Relaxed surfaces of NiPd2Te2 (C2)

Miller indices refer to the conventional cell with roughly a = 6.5 Å, b = 6.7 Å, c = 4.7 Å, beta = 91.7°. A slab's termination, or an adsorbate's site, needn't be the most stable one. Unless it was free, the lattice is the bulk crystal's, which may come from another functional.

A (111) slab (10 Ni, 20 Pd and 20 Te atoms), relaxed in r2SCAN with the first 24 atoms held:
50
Lattice="6.7044 0 0 -0.0405 9.1647 0 0 0 30.7096" pbc="T T F"
Te 3.298 3.496 12.029
Te 3.278 8.079 12.029
Te 6.548 1.027 12.172
Te 6.527 5.609 12.172
Ni 4.114 1.165 12.938
Ni 4.094 5.747 12.938
Pd 1.697 2.236 13.712
Pd 1.677 6.818 13.712
Pd 4.246 3.428 14.502
Pd 4.225 8.011 14.502
Te 0.106 3.6 15.315
Te 0.086 8.182 15.315
Te 3.355 1.131 15.458
Te 3.335 5.713 15.458
Ni 0.922 1.269 16.224
Ni 0.902 5.851 16.224
Pd 5.209 2.339 16.998
Pd 5.189 6.921 16.998
Pd 1.053 3.532 17.788
Pd 1.033 8.114 17.788
Te 3.618 3.703 18.601
Te 3.598 8.286 18.601
Te 0.163 1.234 18.744
Te 0.143 5.817 18.744
Te 2.339 1.099 7.633
Pd 1.508 7.854 8.534
Te 5.694 8.45 8.521
Te 6.524 3.512 8.731
Te 3.03 5.754 8.702
Pd 2.513 3.187 9.182
Ni 0.508 1.132 9.364
Pd 3.527 0.1 9.704
Ni 0.77 5.597 9.793
Pd 4.951 2.245 10.414
Pd 4.95 6.784 10.373
Pd 0.73 7.914 11.148
Pd 0.713 3.32 11.284
Ni 4.362 1.394 19.516
Ni 4.42 5.968 19.484
Pd 2.012 6.81 20.331
Pd 1.976 2.755 20.423
Ni 2.084 0.195 20.516
Pd 4.705 3.685 21.108
Pd 4.635 8.28 21.131
Ni 6.223 6.035 21.303
Pd 6.359 1.425 21.441
Te 3.674 1.421 22.062
Te 3.834 5.957 22.067
Te 0.391 3.9 22.247
Te 0.467 8.163 22.156

A (111) slab (5 Ni, 10 Pd and 10 Te atoms), relaxed in r2SCAN with the first 11 atoms held:
25
Lattice="4.5824 0 0 0.0296 6.7043 0 0 0 29.9191" pbc="T T F"
Te 3.584 6.552 11.382
Ni 3.436 4.119 12.148
Pd 2.354 1.707 12.921
Pd 1.173 4.261 13.712
Te 0.983 0.122 14.524
Te 3.467 3.36 14.668
Ni 3.318 0.927 15.434
Pd 2.266 5.219 16.207
Pd 1.055 1.069 16.998
Te 0.895 3.635 17.81
Te 3.349 0.169 17.954
Te 2.732 2.548 7.697
Te 0.946 6.06 8.029
Pd 0.394 3.441 8.621
Ni 3.402 0.465 8.843
Pd 2.62 4.75 9.634
Pd 1.229 0.785 10.272
Te 1.079 3.312 11.25
Ni 3.243 4.414 18.756
Pd 2.147 2.008 19.431
Ni 4.447 2.21 20.328
Pd 0.898 4.7 20.407
Pd 3.226 6.389 20.686
Te 3.121 3.846 21.469
Te 0.916 0.479 21.668

A (001) slab (3 Ni, 6 Pd and 6 Te atoms), relaxed in r2SCAN:
15
Lattice="4.5824 0 0 -0.1177 4.5809 0 0 0 26.321" pbc="T T F"
Te 1.227 1.145 7.054
Pd 3.521 2.362 7.293
Ni 1.187 3.474 8.33
Pd 2.177 1.23 9.56
Te 3.48 3.578 9.568
Te 1.005 1.027 11.958
Pd 3.295 2.343 11.959
Ni 1.042 3.362 13.161
Pd 2.119 1.136 14.362
Te 3.376 3.46 14.363
Te 0.89 0.92 16.753
Pd 3.203 2.283 16.761
Ni 0.934 3.215 17.991
Pd 2.106 0.91 19.028
Te 3.263 3.235 19.267

A (112) slab (6 Ni, 12 Pd and 12 Te atoms), relaxed in r2SCAN with the first 10 atoms held:
30
Lattice="4.5824 0 0 0.1473 10.4274 0 0 0 26.0001" pbc="T T F"
Te 1.101 3.68 11.365
Pd 1.29 7.864 11.899
Pd 2.354 1.625 12.456
Ni 3.436 4.158 12.482
Te 3.584 6.708 12.522
Te 1.13 10.043 13.478
Pd 1.173 3.8 14.011
Ni 3.318 0.094 14.595
Te 3.467 2.644 14.635
Pd 2.384 7.988 14.569
Te 0.976 0.881 7.115
Te 2.753 3.98 7.876
Ni 3.275 1.562 8.142
Pd 2.356 9.512 8.483
Pd 0.405 4.741 8.937
Te 1.007 7.457 9.235
Pd 1.114 1.633 9.674
Pd 2.615 5.626 10.303
Te 3.472 0.31 10.388
Ni 3.539 8.189 10.432
Te 0.987 5.943 15.553
Pd 1.228 10.196 16.219
Pd 2.165 3.807 16.67
Ni 3.277 6.379 16.686
Te 3.511 8.948 16.78
Pd 3.396 1.284 17.063
Ni 4.424 3.651 17.868
Pd 0.938 6.016 18.144
Te 1.14 1.652 18.281
Te 3.2 5.37 19.087
